Relaxed structures from a DFT study of these cases:
- bulk tetragonal (P4mm) PbTiO3; stress-free
- bulk bcc Cr; stress-free
- a shorted capacitor of tetragonal (P4mm) PbTiO3 (001) between Cr(001) electrodes; 17 cation planes thick, ending in PbO, bcc Cr strained to fit the film, abrupt single-domain model

They can include metastable forms, forms that only their symmetry keeps from distorting, and reference structures, such as a clean host or a free molecule. Many lattices were held, and may come from another functional. Learned potentials proposed many of the starting structures, and made any amorphous part.

A periodic stack of film and electrode (14 Cr, 25 O, 9 Pb and 8 Ti atoms), relaxed in r2SCAN+rVV10 with its third lattice vector free:
56
Lattice="3.8785 0 0 0 3.8785 0 0 0 46.5952" pbc="T T T"
O 1.939 0 1.487
O 0 1.939 1.487
Ti 1.939 1.939 1.875
O 1.939 1.939 3.631
Pb 0 0 4.168
O 1.939 0 5.729
O 0 1.939 5.729
Ti 1.939 1.939 6.096
O 1.939 1.939 7.857
Pb 0 0 8.355
O 1.939 0 9.935
O 0 1.939 9.935
Ti 1.939 1.939 10.286
O 1.939 1.939 12.051
Pb 0 0 12.535
O 1.939 0 14.122
O 0 1.939 14.122
Ti 1.939 1.939 14.469
O 1.939 1.939 16.235
Pb 0 0 16.714
O 1.939 0 18.306
O 0 1.939 18.306
Ti 1.939 1.939 18.65
O 1.939 1.939 20.417
Pb 0 0 20.893
O 1.939 0 22.488
O 0 1.939 22.488
Ti 1.939 1.939 22.831
O 1.939 1.939 24.6
Pb 0 0 25.066
O 1.939 0 26.664
O 0 1.939 26.664
Ti 1.939 1.939 27.002
O 1.939 1.939 28.775
Pb 0 0 29.199
O 1.939 0 30.79
O 0 1.939 30.79
Ti 1.939 1.939 31.17
Pb 0 0 33.094
O 1.939 1.939 33.06
Cr 1.939 1.939 35.053
Cr 0 0 35.672
Cr 1.939 0 36.884
Cr 0 1.939 36.884
Cr 0 0 38.336
Cr 1.939 1.939 38.327
Cr 1.939 0 39.765
Cr 0 1.939 39.765
Cr 0 0 41.174
Cr 1.939 1.939 41.179
Cr 1.939 0 42.658
Cr 0 1.939 42.658
Cr 0 0 43.875
Cr 1.939 1.939 44.268
O 1.939 1.939 45.973
Pb 0 0 46.573
